Relaxed structures from a DFT study of CoCl2 adsorbed on Co(0001)

They can include metastable forms and reference structures, such as a clean host or a free molecule. Learned potentials proposed many of the starting structures, and made any amorphous part.

A slab (Cl2Co65, net moment 105.7 μB), relaxed in rev-vdW-DF2 with the first 32 atoms held:
67
Lattice="9.913 0 0 -4.9565 8.5849 0 0 0 22.5" pbc="T T F"
Co 0 1.431 6
Co 2.478 1.431 6
Co 4.957 1.431 6
Co 7.435 1.431 6
Co -1.239 3.577 6
Co 1.239 3.577 6
Co 3.717 3.577 6
Co 6.196 3.577 6
Co -2.478 5.723 6
Co 0 5.723 6
Co 2.478 5.723 6
Co 4.957 5.723 6
Co -3.717 7.87 6
Co -1.239 7.87 6
Co 1.239 7.87 6
Co 3.717 7.87 6
Co 1.239 0.715 8.001
Co 3.717 0.715 8.001
Co 6.196 0.715 8.001
Co 8.674 0.715 8.001
Co 0 2.862 8.001
Co 2.478 2.862 8.001
Co 4.957 2.862 8.001
Co 7.435 2.862 8.001
Co -1.239 5.008 8.001
Co 1.239 5.008 8.001
Co 3.717 5.008 8.001
Co 6.196 5.008 8.001
Co -2.478 7.154 8.001
Co 0 7.154 8.001
Co 2.478 7.154 8.001
Co 4.957 7.154 8.001
Co 0.016 1.429 10.004
Co 2.492 1.425 10.035
Co 7.426 1.415 10.047
Co -1.231 3.569 10.032
Co 1.248 3.572 10.035
Co 3.729 3.569 10.035
Co 6.202 3.577 10.032
Co -2.47 5.718 10.033
Co 0.011 5.72 10.032
Co 2.488 5.71 10.004
Co -1.236 7.864 10.032
Co 1.249 7.885 10.047
Co 4.978 1.419 10.057
Co 4.962 5.737 10.058
Co -3.727 7.858 10.058
Co 3.737 7.858 10.06
Co 1.252 0.73 11.966
Co 3.713 0.711 11.97
Co 8.71 0.779 11.966
Co 0.01 2.873 11.97
Co 2.481 2.86 11.974
Co 4.958 2.868 11.97
Co 7.443 2.878 11.967
Co -1.229 5.002 11.974
Co 1.234 4.994 11.97
Co 3.711 4.989 11.966
Co 6.207 4.999 11.966
Co -2.465 7.149 11.966
Co -0.01 7.138 11.967
Co 2.441 7.091 11.966
Co 6.195 0.716 12.109
Co 4.976 7.143 12.109
Co 3.105 8.222 13.81
Cl 6.252 0.686 14.419
Cl 4.911 7.176 14.414

A slab (Cl2Co65, net moment 106 μB), relaxed in rev-vdW-DF2 with the first 32 atoms held:
67
Lattice="9.913 0 0 -4.9565 8.5849 0 0 0 22.5" pbc="T T F"
Co 0 1.431 6
Co 2.478 1.431 6
Co 4.957 1.431 6
Co 7.435 1.431 6
Co -1.239 3.577 6
Co 1.239 3.577 6
Co 3.717 3.577 6
Co 6.196 3.577 6
Co -2.478 5.723 6
Co 0 5.723 6
Co 2.478 5.723 6
Co 4.957 5.723 6
Co -3.717 7.87 6
Co -1.239 7.87 6
Co 1.239 7.87 6
Co 3.717 7.87 6
Co 1.239 0.715 8.001
Co 3.717 0.715 8.001
Co 6.196 0.715 8.001
Co 8.674 0.715 8.001
Co 0 2.862 8.001
Co 2.478 2.862 8.001
Co 4.957 2.862 8.001
Co 7.435 2.862 8.001
Co -1.239 5.008 8.001
Co 1.239 5.008 8.001
Co 3.717 5.008 8.001
Co 6.196 5.008 8.001
Co -2.478 7.154 8.001
Co 0 7.154 8.001
Co 2.478 7.154 8.001
Co 4.957 7.154 8.001
Co 0.015 1.433 10.004
Co 2.486 1.43 10.036
Co 4.957 1.433 10.006
Co 1.247 3.581 10.035
Co 3.725 3.58 10.036
Co -2.471 5.72 10.035
Co 0.004 5.718 10.034
Co 4.968 5.716 10.034
Co -3.711 7.869 10.033
Co -1.228 7.87 10.034
Co 1.264 7.858 10.049
Co 3.708 7.857 10.048
Co 7.443 1.44 10.059
Co -1.246 3.561 10.058
Co 6.218 3.562 10.06
Co 2.487 5.737 10.057
Co 1.259 0.711 11.971
Co 3.708 0.711 11.972
Co 6.128 0.709 11.967
Co 8.751 0.707 11.966
Co 0.025 2.857 11.968
Co 2.483 2.858 11.974
Co 4.941 2.858 11.969
Co -1.232 5.012 11.966
Co 1.239 5.001 11.97
Co 3.731 5 11.972
Co 6.197 5.013 11.968
Co -0.015 7.147 11.97
Co 4.983 7.146 11.969
Co -2.473 7.157 11.974
Co 7.438 2.876 12.108
Co 2.483 7.147 12.108
Co 7.439 0.717 13.815
Cl 7.463 2.803 14.418
Cl 2.46 7.208 14.42

A slab (Cl2Co65, net moment 105.7 μB), relaxed in rev-vdW-DF2 with the first 32 atoms held:
67
Lattice="9.913 0 0 -4.9565 8.5849 0 0 0 22.5" pbc="T T F"
Co 0 1.431 6
Co 2.478 1.431 6
Co 4.957 1.431 6
Co 7.435 1.431 6
Co -1.239 3.577 6
Co 1.239 3.577 6
Co 3.717 3.577 6
Co 6.196 3.577 6
Co -2.478 5.723 6
Co 0 5.723 6
Co 2.478 5.723 6
Co 4.957 5.723 6
Co -3.717 7.87 6
Co -1.239 7.87 6
Co 1.239 7.87 6
Co 3.717 7.87 6
Co 1.239 0.715 8.001
Co 3.717 0.715 8.001
Co 6.196 0.715 8.001
Co 8.674 0.715 8.001
Co 0 2.862 8.001
Co 2.478 2.862 8.001
Co 4.957 2.862 8.001
Co 7.435 2.862 8.001
Co -1.239 5.008 8.001
Co 1.239 5.008 8.001
Co 3.717 5.008 8.001
Co 6.196 5.008 8.001
Co -2.478 7.154 8.001
Co 0 7.154 8.001
Co 2.478 7.154 8.001
Co 4.957 7.154 8.001
Co 0.009 1.418 10.004
Co 4.965 1.426 10.034
Co 7.446 1.428 10.033
Co -1.229 3.593 10.048
Co 6.199 3.572 10.032
Co -0.009 5.707 10.047
Co 2.494 5.722 10.003
Co 4.97 5.717 10.035
Co -3.705 7.861 10.035
Co -1.233 7.87 10.032
Co 1.247 7.861 10.033
Co 3.726 7.865 10.035
Co 2.484 1.445 10.058
Co 1.259 3.566 10.061
Co 3.708 3.566 10.058
Co -2.457 5.711 10.058
Co 1.232 0.699 11.966
Co 3.727 0.706 11.966
Co 6.206 0.71 11.975
Co 8.668 0.702 11.97
Co -0.036 2.798 11.967
Co 7.424 2.846 11.967
Co 4.971 2.857 11.966
Co 3.73 5.023 11.966
Co 6.19 5.004 11.97
Co 1.273 5.072 11.967
Co -2.477 7.161 11.97
Co 0.008 7.171 11.967
Co 2.488 7.165 11.97
Co 4.959 7.154 11.975
Co 2.496 2.851 12.112
Co -1.241 5.008 12.111
Co 0.627 3.932 13.812
Cl 2.442 2.903 14.417
Cl -1.191 4.968 14.421

A slab (Cl2Co65, net moment 105.7 μB), relaxed in rev-vdW-DF2 with the first 32 atoms held:
67
Lattice="9.913 0 0 -4.9565 8.5849 0 0 0 22.5" pbc="T T F"
Co 0 1.431 6
Co 2.478 1.431 6
Co 4.957 1.431 6
Co 7.435 1.431 6
Co -1.239 3.577 6
Co 1.239 3.577 6
Co 3.717 3.577 6
Co 6.196 3.577 6
Co -2.478 5.723 6
Co 0 5.723 6
Co 2.478 5.723 6
Co 4.957 5.723 6
Co -3.717 7.87 6
Co -1.239 7.87 6
Co 1.239 7.87 6
Co 3.717 7.87 6
Co 1.239 0.715 8.001
Co 3.717 0.715 8.001
Co 6.196 0.715 8.001
Co 8.674 0.715 8.001
Co 0 2.862 8.001
Co 2.478 2.862 8.001
Co 4.957 2.862 8.001
Co 7.435 2.862 8.001
Co -1.239 5.008 8.001
Co 1.239 5.008 8.001
Co 3.717 5.008 8.001
Co 6.196 5.008 8.001
Co -2.478 7.154 8.001
Co 0 7.154 8.001
Co 2.478 7.154 8.001
Co 4.957 7.154 8.001
Co 0.013 1.425 10.035
Co 4.948 1.415 10.047
Co 7.451 1.43 10.004
Co -1.231 3.572 10.035
Co 1.25 3.569 10.035
Co 3.723 3.577 10.032
Co 6.203 3.569 10.033
Co -2.468 5.72 10.033
Co 0.009 5.71 10.004
Co 4.965 5.719 10.033
Co -3.714 7.864 10.032
Co -1.23 7.885 10.047
Co 2.499 1.419 10.058
Co 2.483 5.737 10.058
Co 1.259 7.858 10.06
Co 3.708 7.858 10.058
Co 1.234 0.711 11.97
Co 8.687 0.731 11.966
Co 6.231 0.78 11.966
Co 0.003 2.86 11.975
Co 2.479 2.868 11.97
Co 4.965 2.879 11.967
Co 7.444 2.873 11.971
Co -1.244 4.994 11.971
Co 1.232 4.989 11.966
Co 3.728 4.999 11.966
Co 6.205 5.002 11.974
Co -2.489 7.138 11.967
Co -0.038 7.091 11.966
Co 4.97 7.15 11.966
Co 3.717 0.716 12.109
Co 2.497 7.143 12.111
Co 0.639 8.216 13.808
Cl 3.782 0.675 14.416
Cl 2.448 7.176 14.417

A slab (Cl2Co65, net moment 106 μB), relaxed in rev-vdW-DF2 with the first 32 atoms held:
67
Lattice="9.913 0 0 -4.9565 8.5849 0 0 0 22.5" pbc="T T F"
Co 0 1.431 6
Co 2.478 1.431 6
Co 4.957 1.431 6
Co 7.435 1.431 6
Co -1.239 3.577 6
Co 1.239 3.577 6
Co 3.717 3.577 6
Co 6.196 3.577 6
Co -2.478 5.723 6
Co 0 5.723 6
Co 2.478 5.723 6
Co 4.957 5.723 6
Co -3.717 7.87 6
Co -1.239 7.87 6
Co 1.239 7.87 6
Co 3.717 7.87 6
Co 1.239 0.715 8.001
Co 3.717 0.715 8.001
Co 6.196 0.715 8.001
Co 8.674 0.715 8.001
Co 0 2.862 8.001
Co 2.478 2.862 8.001
Co 4.957 2.862 8.001
Co 7.435 2.862 8.001
Co -1.239 5.008 8.001
Co 1.239 5.008 8.001
Co 3.717 5.008 8.001
Co 6.196 5.008 8.001
Co -2.478 7.154 8.001
Co 0 7.154 8.001
Co 2.478 7.154 8.001
Co 4.957 7.154 8.001
Co 0.008 1.428 10.035
Co 2.482 1.425 10.034
Co 7.446 1.424 10.034
Co -1.233 3.576 10.033
Co 1.25 3.577 10.034
Co 3.743 3.565 10.049
Co 6.186 3.564 10.047
Co -2.463 5.725 10.004
Co 0.007 5.722 10.036
Co 2.479 5.725 10.006
Co -1.231 7.873 10.035
Co 1.247 7.872 10.036
Co 4.965 1.444 10.057
Co 4.965 5.733 10.059
Co -3.724 7.854 10.058
Co 3.739 7.854 10.06
Co 1.247 0.719 11.966
Co 3.717 0.708 11.97
Co 6.208 0.707 11.973
Co 8.675 0.721 11.968
Co 0.006 2.864 11.975
Co 2.463 2.854 11.97
Co 7.461 2.853 11.969
Co -1.219 5.003 11.971
Co 1.23 5.003 11.972
Co 3.65 5 11.967
Co 6.273 5 11.967
Co -2.453 7.15 11.968
Co 0.005 7.15 11.974
Co 2.463 7.15 11.969
Co 4.962 2.855 12.108
Co 4.96 7.168 12.109
Co 4.961 5.008 13.815
Cl 4.962 2.915 14.421
Cl 4.959 7.094 14.419
